Relaxed structures: Pm-3m KTaO3(110) on Cmm2 V2MoO8(010)

2 cells of KTaO3(110) on 3 of V2MoO8(010), with [001] along [001]; the film is strained by +0.4% and −2.7% in the plane and +1.2% along its normal. The learned potential PET-MAD placed the film on the substrate, for up to three pairs of terminations. DFT then relaxed up to 6 Å on each side of the interface, with the rest of the substrate held and the rest of the film rigid, and the same atoms of each slab alone.

The interface (14 K, 9 Mo, 114 O, 14 Ta and 18 V atoms), relaxed in r2SCAN+rVV10:
169
Lattice="0 3.9991 0 -10.9626 0 0 0 0 61.44" pbc="T T F"
O -9.259 3.449 6.736
O -5.604 3.449 6.736
O -1.95 3.449 6.736
O -7.374 1.367 6.903
O -3.72 1.367 6.903
O -0.066 1.367 6.903
V -10.895 3.779 7.14
V -7.241 3.779 7.14
V -3.586 3.779 7.14
O -7.309 3.598 8.875
O -3.655 3.598 8.875
O -0.001 3.598 8.875
O -7.394 1.61 10.746
O -3.74 1.61 10.746
O -0.086 1.61 10.746
Mo -7.438 3.913 10.745
Mo -3.784 3.913 10.745
Mo -0.13 3.913 10.745
O -9.191 3.528 10.753
O -5.537 3.528 10.753
O -1.883 3.528 10.753
O -7.308 3.604 12.611
O -3.654 3.604 12.611
O 0 3.604 12.611
O -7.308 1.577 14.336
O -3.654 1.577 14.336
O 0 1.577 14.336
V -7.308 3.973 14.344
V -3.654 3.973 14.344
V 0 3.973 14.344
O -9.136 3.65 14.746
O -5.481 3.65 14.746
O -1.827 3.65 14.746
O -7.308 3.65 16.323
O -3.654 3.65 16.323
O 0 3.65 16.323
O -9.136 1.577 16.733
O -5.481 1.577 16.733
O -1.827 1.577 16.733
V -9.136 3.973 16.725
V -5.481 3.973 16.725
V -1.827 3.973 16.725
O -9.136 3.604 18.457
O -5.481 3.604 18.457
O -1.827 3.604 18.457
O -9.136 1.603 20.334
O -5.481 1.603 20.334
O -1.827 1.603 20.334
O -7.308 3.535 20.334
O -3.654 3.535 20.334
O 0 3.535 20.334
Mo -9.136 3.897 20.334
Mo -5.481 3.897 20.334
Mo -1.827 3.897 20.334
O -9.136 3.604 22.21
O -5.481 3.604 22.21
O -1.827 3.604 22.21
O -9.136 1.577 23.935
O -5.481 1.577 23.935
O -1.827 1.577 23.935
V -9.136 3.973 23.943
V -5.481 3.973 23.943
V -1.827 3.973 23.943
O -7.308 3.65 24.345
O -3.654 3.65 24.345
O 0 3.65 24.345
O -9.136 3.65 25.922
O -5.481 3.65 25.922
O -1.827 3.65 25.922
O -7.308 1.577 26.332
O -3.654 1.577 26.332
O 0 1.577 26.332
V -7.308 3.973 26.324
V -3.654 3.973 26.324
V 0 3.973 26.324
O -7.308 3.604 28.056
O -3.654 3.604 28.056
O 0 3.604 28.056
O -9.179 3.477 29.754
O -5.594 3.461 29.759
O -3.77 1.574 29.934
O -0.172 1.592 29.888
Mo -3.865 3.868 29.916
Mo -0.176 3.887 29.9
O -7.428 1.556 30.034
Mo -7.478 3.853 29.963
O -1.931 3.534 30.128
O -10.519 3.593 31.645
O -4.188 3.617 31.782
O -7.302 3.566 31.89
O -1.963 3.738 32.822
V -0.351 0.032 33.171
O -0.217 1.638 33.238
V -3.693 0.032 33.426
O -3.768 1.621 33.448
O -6.915 1.523 33.573
V -6.97 3.913 33.605
O -5.359 3.629 34.498
O -10.951 3.636 34.889
O -8.168 3.619 34.853
O -2.881 3.673 35.062
K -1.45 1.641 35.98
O -9.62 1.631 36.337
K -6.957 1.635 36.295
Ta -9.666 3.548 36.295
O -4.32 1.62 36.407
Ta -4.21 3.514 36.395
O -0.116 3.62 37.67
O -5.696 3.654 37.679
O -8.335 3.641 37.756
O -2.909 3.604 37.78
K -9.693 1.618 39.135
O -1.463 1.617 39.123
Ta -1.448 3.631 39.136
O -6.961 1.638 39.189
K -4.215 1.609 39.186
Ta -6.969 3.622 39.161
O -8.331 3.633 40.59
O -5.567 3.629 40.566
O -2.821 3.621 40.576
O -0.094 3.619 40.551
O -9.689 1.625 41.996
K -6.949 1.625 41.996
O -4.208 1.625 41.996
K -1.468 1.625 41.996
Ta -9.689 3.624 41.996
Ta -4.208 3.624 41.996
O -8.319 3.624 43.421
O -5.579 3.624 43.421
O -2.838 3.624 43.421
O -0.097 3.624 43.421
K -9.689 1.625 44.846
O -6.949 1.625 44.846
K -4.208 1.625 44.846
O -1.468 1.625 44.846
Ta -6.949 3.624 44.846
Ta -1.468 3.624 44.846
O -8.319 3.624 46.271
O -5.579 3.624 46.271
O -2.838 3.624 46.271
O -0.097 3.624 46.271
O -9.689 1.625 47.695
K -6.949 1.625 47.695
O -4.208 1.625 47.695
K -1.468 1.625 47.695
Ta -9.689 3.624 47.695
Ta -4.208 3.624 47.695
O -8.319 3.624 49.12
O -5.579 3.624 49.12
O -2.838 3.624 49.12
O -0.097 3.624 49.12
K -9.694 1.624 50.477
O -6.946 1.626 50.503
K -4.213 1.624 50.477
O -1.465 1.626 50.503
Ta -6.914 3.617 50.551
Ta -1.433 3.617 50.551
O -8.5 3.626 51.803
O -3.018 3.626 51.803
O -5.897 3.624 52.171
O -0.416 3.624 52.171
Ta -9.633 3.628 53.244
Ta -4.151 3.628 53.244
O -9.917 1.627 53.325
O -4.436 1.627 53.325
K -7.035 1.625 54.074
K -1.554 1.625 54.074
O -8.583 3.623 54.705
O -3.102 3.623 54.705

The strained slab of Pm-3m KTaO3(110) alone (14 K, 42 O and 14 Ta atoms), relaxed in r2SCAN+rVV10:
70
Lattice="0 3.9991 0 -10.9626 0 0 0 0 33.6" pbc="T T F"
O -8.641 3.624 6.957
O -3.152 3.624 6.956
K -1.595 1.623 7.526
K -7.083 1.624 7.551
O -9.957 1.625 8.35
O -4.474 1.625 8.345
Ta -9.675 3.618 8.427
Ta -4.191 3.615 8.424
O -5.968 3.625 9.432
O -0.491 3.624 9.43
O -8.557 3.622 9.881
O -3.077 3.622 9.882
O -6.971 1.625 11.131
O -1.489 1.625 11.132
Ta -6.936 3.665 11.085
Ta -1.455 3.667 11.084
K -9.707 1.635 11.182
K -4.226 1.635 11.18
O -5.557 3.625 12.461
O -0.075 3.625 12.461
O -8.314 3.626 12.561
O -2.833 3.625 12.56
O -9.686 1.627 13.945
K -6.945 1.627 13.945
O -4.204 1.627 13.945
K -1.464 1.627 13.945
Ta -9.686 3.627 13.945
Ta -4.204 3.627 13.945
O -8.315 3.627 15.369
O -5.575 3.627 15.369
O -2.834 3.627 15.369
O -0.093 3.627 15.369
K -9.686 1.627 16.794
O -6.945 1.627 16.794
K -4.204 1.627 16.794
O -1.464 1.627 16.794
Ta -6.945 3.627 16.794
Ta -1.464 3.627 16.794
O -8.315 3.627 18.219
O -5.575 3.627 18.219
O -2.834 3.627 18.219
O -0.093 3.627 18.219
O -9.686 1.627 19.643
K -6.945 1.627 19.643
O -4.204 1.627 19.643
K -1.464 1.627 19.643
Ta -9.686 3.627 19.643
Ta -4.204 3.627 19.643
O -8.315 3.627 21.068
O -5.575 3.627 21.068
O -2.834 3.627 21.068
O -0.093 3.627 21.068
K -9.69 1.627 22.425
K -4.209 1.627 22.425
O -6.942 1.628 22.451
O -1.461 1.628 22.451
Ta -6.91 3.619 22.499
Ta -1.429 3.619 22.499
O -8.496 3.628 23.751
O -3.014 3.628 23.751
O -5.893 3.626 24.119
O -0.412 3.626 24.119
Ta -9.629 3.631 25.192
Ta -4.148 3.631 25.192
O -9.914 1.629 25.273
O -4.432 1.629 25.273
K -7.032 1.627 26.022
K -1.55 1.627 26.022
O -8.579 3.626 26.653
O -3.098 3.626 26.653
